Relaxed structures from a DFT study of the Ga vacancy at the As core of the 90° Shockley partial in GaAs (F-43m)

They can include metastable forms and reference structures, such as a clean host or a free molecule. Learned potentials proposed many of the starting structures, and made any amorphous part.

The defect in the dipole's cell (As288Ga287, charge -1), relaxed in r2SCAN:
575
Lattice="19.6274 -19.6999 0.0151 21.968 19.6999 -0.0305 0 0 16.0337" pbc="T T T"
As 10.977 -10.264 0.014
As 17.957 -10.261 0.004
As 24.88 -10.225 0.002
Ga 20.277 -9.438 0.004
As 20.325 -6.978 0.006
As 27.221 -6.968 0.004
Ga 29.528 -6.15 0.022
Ga 8.6 -6.119 0.012
Ga 15.701 -6.146 0
Ga 22.646 -6.148 0.004
As 8.509 -3.655 0.014
As 15.83 -3.685 -0.003
As 22.776 -3.69 0.004
As 29.621 -3.7 0.016
Ga 3.809 -2.866 0.009
Ga 18.193 -2.872 0.004
Ga 25.101 -2.851 -0.004
As 18.532 -0.426 0.004
Ga 1.097 0.417 0.008
As 21.145 2.868 -0.002
As 14.357 3 -0.005
Ga 30.603 3.586 -0.017
Ga 23.482 3.702 -0.006
Ga 16.645 3.752 0
As 30.592 6.095 0.019
As 16.712 6.186 0.008
As 23.588 6.16 -0.003
Ga 32.925 6.934 -0.019
Ga 19.01 6.989 -0.001
Ga 25.922 6.971 -0.003
As 12.132 9.419 -0.009
As 19.027 9.433 0.003
As 25.951 9.438 -0.005
Ga 14.431 10.215 0.028
Ga 21.325 10.262 -0.007
Ga 28.277 10.262 0.005
As 21.284 12.717 -0.011
As 28.25 12.732 -0.011
Ga 16.69 13.466 -0.007
Ga 23.585 13.542 -0.016
As 23.475 15.999 -0.026
Ga 18.839 16.8 -0.026
As 3.45 -0.413 0.065
Ga 7.897 0.418 0.06
As 14.403 12.648 0.067
Ga 31.93 -2.865 0.217
Ga 13.893 0.617 0.256
As 32.54 -0.479 0.628
Ga 11.634 0.615 1.313
As 34.743 -0.648 1.771
Ga 12.177 -6.059 1.942
As 12.239 -3.569 1.857
Ga 24.337 0.423 1.939
Ga 39.23 0.413 1.935
As 10.962 2.935 1.9
As 16.948 -16.83 1.988
Ga 19.251 -15.994 2.003
As 19.151 -13.539 2.005
As 26.038 -13.497 1.99
Ga 14.446 -12.765 2.005
Ga 21.456 -12.715 2.006
As 14.459 -10.273 2.003
As 21.433 -10.259 2.006
As 28.306 -10.248 1.993
Ga 30.616 -9.488 2.005
Ga 9.817 -9.401 2.021
Ga 16.79 -9.442 2.011
Ga 23.736 -9.427 2.008
As 30.613 -7.066 2.011
As 16.84 -6.97 2.017
As 23.774 -6.977 2.008
As 9.829 -6.901 2.011
Ga 19.178 -6.156 2.012
Ga 26.082 -6.161 2.003
As 5.025 -3.667 2.021
As 19.311 -3.694 2.019
As 26.184 -3.71 2
Ga 35.117 -3.051 2.018
Ga 21.653 -2.86 2.005
Ga 28.494 -2.911 2.003
Ga 14.681 -2.816 1.982
As 28.815 -0.464 1.954
As 21.975 -0.412 1.991
Ga 17.496 0.418 2.031
As 4.228 2.878 1.995
As 17.717 2.872 2.006
As 24.637 2.872 1.992
Ga 34.104 3.525 1.979
Ga 20.027 3.696 2.005
Ga 27.018 3.663 1.991
Ga 6.481 3.765 1.96
Ga 13.21 3.823 1.974
As 34.087 6.048 1.98
As 27.089 6.137 1.999
As 13.266 6.241 2.006
As 20.132 6.15 2.004
Ga 29.442 6.935 2.026
Ga 8.697 7.023 1.95
Ga 15.575 6.986 2.012
Ga 22.444 6.983 2.002
As 15.581 9.42 2.027
As 22.476 9.442 2
As 29.462 9.431 2.007
Ga 17.875 10.237 2.01
Ga 24.792 10.268 1.998
As 17.835 12.678 2.007
As 24.764 12.732 1.991
Ga 20.116 13.524 1.994
Ga 27.08 13.568 1.996
As 20.005 15.976 1.978
Ga 22.281 16.816 1.974
As 21.943 19.271 1.965
Ga 32.898 -6.274 2.112
Ga 7.345 -2.797 2.058
As 15.195 -0.399 2.064
Ga 4.634 0.432 2.055
As 31.676 2.743 2.094
As 32.853 -3.854 2.227
As 7.024 -0.342 2.197
Ga 31.126 0.296 2.419
As 11.751 -0.36 3.648
Ga 11.178 -2.758 3.914
As 38.084 -0.436 3.914
Ga 27.671 0.4 3.905
Ga 35.691 0.389 3.856
Ga 9.852 3.812 3.93
As 9.841 6.24 3.948
As 20.419 -16.824 4.006
Ga 22.709 -15.99 4.013
As 15.662 -13.554 4.006
As 22.606 -13.54 4.011
Ga 17.979 -12.726 4.009
Ga 24.897 -12.714 4.008
As 10.979 -10.271 4.019
As 17.964 -10.263 4.01
As 24.862 -10.27 4.01
Ga 27.158 -9.466 4.002
Ga 13.3 -9.399 4
Ga 20.282 -9.442 4.011
As 20.329 -6.983 4.011
As 27.164 -7.036 4.01
As 13.324 -6.903 3.981
Ga 29.475 -6.315 4.015
Ga 22.645 -6.151 4.01
Ga 15.681 -6.115 4.018
Ga 8.674 -6.012 4.022
As 29.466 -3.905 4.006
As 36.247 -3.787 4.038
As 22.77 -3.697 4.008
As 15.781 -3.645 4.03
As 8.696 -3.498 4.026
Ga 3.784 -2.876 4.012
Ga 18.166 -2.853 4.02
Ga 25.092 -2.872 4.001
As 3.437 -0.42 4.007
As 25.36 -0.42 3.981
Ga 1.107 0.422 3.979
Ga 20.877 0.418 4.026
As 28.153 2.829 4.022
As 35.396 2.839 3.974
As 14.286 2.88 3.963
As 21.156 2.868 4.006
As 7.566 3 3.988
Ga 16.585 3.689 4.005
Ga 23.493 3.698 3.998
Ga 37.725 3.681 3.963
As 16.682 6.141 4.015
As 23.599 6.162 4.001
Ga 32.937 6.926 3.992
Ga 12.134 7.027 4.007
Ga 18.987 6.958 4.007
Ga 25.934 6.982 3.999
As 19.016 9.407 4.007
As 12.127 9.451 4.013
As 25.972 9.456 3.998
Ga 14.44 10.202 4.04
Ga 21.313 10.249 4.003
Ga 28.304 10.297 4.003
As 21.276 12.704 3.996
As 28.307 12.786 3.993
Ga 16.695 13.472 4.023
Ga 23.575 13.532 3.991
As 23.458 15.988 3.98
Ga 18.852 16.814 3.978
As 18.519 -0.408 4.075
Ga 14.054 0.411 4.055
Ga 30.586 3.59 4.098
As 30.594 6.088 4.06
As 14.422 12.626 4.077
Ga 31.684 -3.034 4.242
Ga 8.054 0.613 4.269
As 31.152 -0.64 4.782
Ga 10.309 0.609 5.339
As 28.854 -0.615 5.788
As 34.787 -0.488 5.92
Ga 39.249 0.414 5.917
As 10.938 2.93 5.913
As 16.943 -16.83 6.007
Ga 19.25 -15.999 6.013
As 19.148 -13.542 6.017
As 26.035 -13.497 6.026
Ga 14.495 -12.716 6.012
Ga 21.453 -12.721 6.018
As 21.426 -10.266 6.018
As 28.307 -10.251 6.007
As 14.479 -10.241 6.003
Ga 30.61 -9.47 6.035
Ga 9.819 -9.405 6.024
Ga 16.809 -9.429 6.013
Ga 23.728 -9.438 6.013
As 16.854 -6.966 6.01
As 23.758 -6.99 6.017
As 30.607 -7.044 6.045
As 9.829 -6.907 6.023
Ga 19.189 -6.153 6.015
Ga 26.066 -6.195 6.017
Ga 12.175 -6.06 6.005
As 26.136 -3.752 6.02
As 5.001 -3.692 6.008
As 19.322 -3.697 6.013
As 12.229 -3.566 6.002
Ga 28.44 -3.019 6
Ga 35.082 -2.95 6.016
Ga 21.663 -2.865 6.015
Ga 7.311 -2.818 6.01
As 21.993 -0.418 6.023
Ga 4.467 0.429 6.038
Ga 24.323 0.434 6.009
As 4.22 2.886 6.006
As 17.696 2.865 6.014
As 24.626 2.881 6.011
Ga 13.231 3.725 5.975
Ga 20.018 3.684 6.007
Ga 26.991 3.689 6.003
Ga 34.23 3.667 6.025
Ga 6.486 3.765 6.017
As 20.126 6.142 6.009
As 34.146 6.139 6.003
As 13.254 6.172 5.997
As 27.081 6.156 6.011
Ga 8.701 7.013 5.969
Ga 15.557 6.963 6.021
Ga 22.44 6.973 6.003
Ga 29.429 6.963 6.038
As 15.576 9.402 6.041
As 22.473 9.432 6.004
As 29.457 9.447 6.014
Ga 17.875 10.214 6.013
Ga 24.788 10.256 6
As 17.848 12.655 6.012
As 24.755 12.718 5.993
Ga 20.121 13.526 6
Ga 27.069 13.549 5.989
As 20.012 15.982 5.985
Ga 22.289 16.823 5.985
As 21.979 19.283 5.959
Ga 32.907 -6.283 6.096
Ga 14.642 -2.788 6.056
As 6.759 -0.402 6.093
Ga 17.331 0.421 6.074
As 31.904 2.811 6.139
As 32.868 -3.856 6.18
As 14.932 -0.337 6.196
Ga 32.555 0.422 6.47
As 10.186 -0.388 7.655
Ga 10.824 -2.783 7.913
Ga 27.934 0.412 7.939
Ga 35.925 0.377 7.884
Ga 9.866 3.781 7.931
As 20.418 -16.824 8.022
Ga 22.707 -15.99 8.025
As 15.667 -13.54 8.024
As 22.613 -13.534 8.023
Ga 17.984 -12.716 8.025
Ga 24.895 -12.67 8.018
As 10.98 -10.26 8.033
As 17.964 -10.253 8.023
As 24.876 -10.229 8.02
Ga 13.31 -9.424 8.012
Ga 20.283 -9.433 8.023
Ga 27.182 -9.424 8.012
As 20.327 -6.974 8.025
As 27.209 -6.98 8.024
As 13.354 -6.945 7.989
Ga 29.516 -6.179 8.045
Ga 8.6 -6.12 8.027
Ga 15.703 -6.144 8.018
Ga 22.647 -6.148 8.025
As 36.235 -3.804 8.001
As 8.508 -3.657 8.03
As 15.832 -3.684 8.015
As 22.775 -3.69 8.025
As 29.575 -3.728 8.046
Ga 3.812 -2.866 8.025
Ga 18.196 -2.871 8.022
Ga 25.102 -2.857 8.024
As 18.534 -0.425 8.021
As 25.523 -0.418 7.955
As 38.231 -0.443 7.956
Ga 1.103 0.42 8.026
Ga 20.864 0.419 8.009
As 35.429 2.814 8.021
As 7.619 2.891 8
As 21.144 2.868 8.014
As 28.191 2.858 7.988
As 14.356 3 8.012
Ga 23.48 3.703 8.012
Ga 37.735 3.695 8.001
Ga 16.643 3.752 8.017
As 30.599 6.099 8.037
As 9.835 6.214 7.968
As 16.711 6.185 8.025
As 23.585 6.161 8.012
Ga 32.937 6.941 8.016
Ga 12.136 6.991 7.999
Ga 19.01 6.985 8.015
Ga 25.917 6.974 8.014
As 12.132 9.421 8.012
As 19.03 9.428 8.019
As 25.95 9.439 8.009
Ga 14.433 10.211 8.047
Ga 21.326 10.261 8.009
Ga 28.274 10.267 8.014
As 21.287 12.715 8.004
As 28.248 12.734 8.001
Ga 16.695 13.459 8.005
Ga 23.588 13.542 8
As 23.479 15.999 7.99
Ga 18.851 16.793 7.992
As 3.454 -0.412 8.082
Ga 7.894 0.417 8.078
Ga 30.606 3.602 8.108
As 14.407 12.646 8.091
Ga 31.896 -3.002 8.251
Ga 13.893 0.617 8.275
As 32.441 -0.611 8.761
Ga 11.635 0.615 9.327
As 34.738 -0.629 9.764
As 12.24 -3.568 9.873
As 10.962 2.935 9.918
As 16.961 -16.826 10.029
Ga 19.262 -15.99 10.03
As 19.155 -13.536 10.028
As 26.038 -13.495 10.008
Ga 14.452 -12.76 10.031
Ga 21.46 -12.712 10.026
As 14.461 -10.27 10.024
As 21.435 -10.257 10.025
As 28.308 -10.245 10.013
Ga 30.617 -9.484 10.027
Ga 9.818 -9.395 10.04
Ga 16.793 -9.44 10.03
Ga 23.739 -9.424 10.027
As 30.612 -7.059 10.038
As 16.841 -6.968 10.036
As 23.777 -6.974 10.028
As 9.83 -6.898 10.028
Ga 19.179 -6.154 10.031
Ga 26.085 -6.157 10.027
Ga 12.178 -6.057 9.96
As 5.026 -3.668 10.038
As 19.313 -3.692 10.038
As 26.191 -3.706 10.027
Ga 35.109 -3.05 10.021
Ga 21.655 -2.858 10.027
Ga 14.682 -2.815 9.998
As 28.849 -0.462 10.003
As 21.984 -0.411 10.009
Ga 17.498 0.417 10.048
Ga 24.35 0.424 9.967
Ga 39.259 0.42 9.987
As 4.228 2.879 10.014
As 17.717 2.871 10.023
As 24.639 2.874 10.004
Ga 34.117 3.534 10.039
Ga 20.026 3.696 10.022
Ga 27.018 3.667 10.021
Ga 6.481 3.766 9.979
Ga 13.209 3.823 9.99
As 27.087 6.143 10.009
As 34.093 6.054 10.012
As 13.267 6.241 10.023
As 20.132 6.15 10.021
Ga 8.698 7.024 9.969
Ga 15.576 6.986 10.03
Ga 22.443 6.983 10.019
Ga 29.433 6.959 10.036
As 15.582 9.419 10.047
As 22.477 9.442 10.016
As 29.458 9.447 10.015
Ga 17.878 10.233 10.022
Ga 24.792 10.269 10.014
As 17.84 12.674 10.018
As 24.764 12.732 10.008
Ga 20.121 13.52 10.009
Ga 27.08 13.568 10.011
As 20.012 15.972 9.996
Ga 22.287 16.814 9.992
As 21.962 19.27 9.993
Ga 32.901 -6.278 10.139
Ga 28.502 -2.906 10.06
Ga 7.345 -2.797 10.075
As 15.198 -0.399 10.08
Ga 4.635 0.432 10.074
As 7.023 -0.342 10.215
As 31.688 2.765 10.164
As 32.854 -3.857 10.285
Ga 31.121 0.34 10.613
As 11.755 -0.359 11.664
Ga 11.179 -2.756 11.93
As 38.068 -0.447 11.927
Ga 9.852 3.81 11.948
As 20.426 -16.823 12.032
Ga 22.714 -15.986 12.034
As 15.652 -13.565 12.03
As 22.611 -13.535 12.03
Ga 17.971 -12.732 12.03
Ga 24.902 -12.705 12.026
As 10.979 -10.264 12.037
As 17.961 -10.268 12.029
As 24.871 -10.258 12.028
Ga 13.298 -9.396 12.02
Ga 20.281 -9.442 12.03
Ga 27.169 -9.447 12.021
As 20.33 -6.983 12.03
As 27.185 -7.011 12.03
As 13.325 -6.901 11.998
Ga 29.496 -6.264 12.043
Ga 15.68 -6.115 12.037
Ga 22.647 -6.148 12.03
Ga 8.674 -6.009 12.039
As 29.529 -3.846 12.046
As 36.249 -3.795 12.038
As 22.777 -3.693 12.028
As 15.78 -3.645 12.047
As 8.697 -3.496 12.043
Ga 3.785 -2.878 12.031
Ga 18.165 -2.852 12.037
Ga 25.1 -2.864 12.03
As 3.443 -0.422 12.03
As 25.387 -0.415 12.003
Ga 35.641 0.331 11.986
Ga 1.116 0.423 12.008
Ga 20.879 0.418 12.042
Ga 27.71 0.409 11.969
As 28.163 2.849 12.032
As 35.375 2.799 12.025
As 14.287 2.879 11.979
As 21.156 2.869 12.022
As 7.565 3 12.005
Ga 16.587 3.689 12.022
Ga 23.494 3.698 12.014
Ga 37.697 3.666 11.996
As 16.684 6.141 12.032
As 9.841 6.24 11.967
As 23.601 6.162 12.017
Ga 32.93 6.934 12.023
Ga 12.135 7.027 12.025
Ga 18.988 6.96 12.024
Ga 25.935 6.984 12.016
As 19.016 9.409 12.024
As 12.128 9.452 12.032
As 25.972 9.458 12.013
Ga 21.314 10.248 12.02
Ga 28.302 10.301 12.02
As 21.276 12.703 12.015
As 28.306 12.789 12.01
Ga 16.696 13.473 12.028
Ga 23.575 13.531 12.009
As 23.458 15.986 12
Ga 18.852 16.811 11.992
As 18.521 -0.408 12.091
Ga 14.057 0.41 12.069
As 30.578 6.137 12.056
Ga 14.441 10.205 12.058
As 14.423 12.629 12.103
Ga 30.595 3.657 12.191
Ga 31.727 -2.867 12.289
Ga 8.056 0.613 12.287
As 31.46 -0.446 12.981
Ga 10.309 0.608 13.35
As 28.975 -0.551 13.816
As 34.527 -0.555 13.918
Ga 39.228 0.4 13.938
As 10.941 2.928 13.93
As 16.935 -16.84 14.026
Ga 19.241 -16.003 14.032
As 19.145 -13.545 14.035
As 26.037 -13.494 14.044
Ga 14.453 -12.748 14.029
Ga 21.452 -12.72 14.036
As 14.466 -10.261 14.019
As 21.429 -10.263 14.035
As 28.309 -10.246 14.024
Ga 9.817 -9.401 14.042
Ga 16.796 -9.441 14.03
Ga 23.733 -9.429 14.03
As 16.849 -6.974 14.026
As 23.771 -6.98 14.034
As 9.829 -6.903 14.04
Ga 19.184 -6.158 14.031
Ga 26.08 -6.17 14.035
Ga 12.174 -6.059 14.021
As 5.002 -3.694 14.028
As 19.319 -3.699 14.029
As 26.173 -3.726 14.037
As 12.229 -3.565 14.018
Ga 21.661 -2.865 14.032
Ga 28.477 -2.939 14.021
Ga 35.115 -2.908 14.018
Ga 7.311 -2.817 14.027
As 21.994 -0.419 14.037
Ga 24.326 0.431 14.024
As 4.224 2.887 14.025
As 17.698 2.865 14.03
As 24.623 2.88 14.025
Ga 34.058 3.56 14.029
Ga 13.233 3.725 13.992
Ga 20.021 3.686 14.024
Ga 26.988 3.688 14.014
Ga 6.489 3.768 14.034
As 20.128 6.144 14.027
As 34.107 6.078 14.016
As 13.256 6.171 14.013
As 27.081 6.158 14.026
Ga 8.702 7.017 13.986
Ga 15.558 6.964 14.037
Ga 22.443 6.973 14.021
As 22.474 9.433 14.022
As 29.454 9.456 14.033
Ga 17.874 10.22 14.03
Ga 24.79 10.255 14.019
As 17.842 12.66 14.027
As 24.755 12.717 14.012
Ga 20.117 13.526 14.017
Ga 27.07 13.547 14.009
As 20.006 15.979 14.004
Ga 22.284 16.822 14.002
As 21.969 19.281 13.976
Ga 30.612 -9.463 14.051
As 30.612 -7.037 14.062
Ga 32.903 -6.248 14.114
Ga 14.642 -2.788 14.073
As 6.76 -0.401 14.11
Ga 4.47 0.429 14.06
Ga 17.332 0.421 14.089
As 31.759 2.622 14.087
Ga 29.428 6.973 14.057
As 15.576 9.403 14.058
As 32.886 -3.833 14.197
As 14.933 -0.336 14.212
As 10.189 -0.388 15.669
Ga 35.8 0.313 15.814
Ga 10.827 -2.783 15.93
As 38.165 -0.448 15.95
Ga 27.935 0.41 15.897
Ga 9.867 3.781 15.946
As 20.418 -16.825 16.036
Ga 22.707 -15.989 16.041
As 15.649 -13.56 16.033
As 22.614 -13.533 16.039
Ga 17.968 -12.727 16.038
Ga 24.896 -12.667 16.035
Ga 13.305 -9.428 16.026
Ga 27.186 -9.414 16.028
As 13.352 -6.947 16.005
As 36.229 -3.808 16.019
As 25.52 -0.414 15.973
Ga 20.862 0.419 16.022
As 35.373 2.774 15.996
As 7.62 2.892 16.016
As 28.177 2.858 16.002
Ga 37.679 3.67 16.001
As 9.835 6.214 15.984
Ga 12.136 6.99 16.014
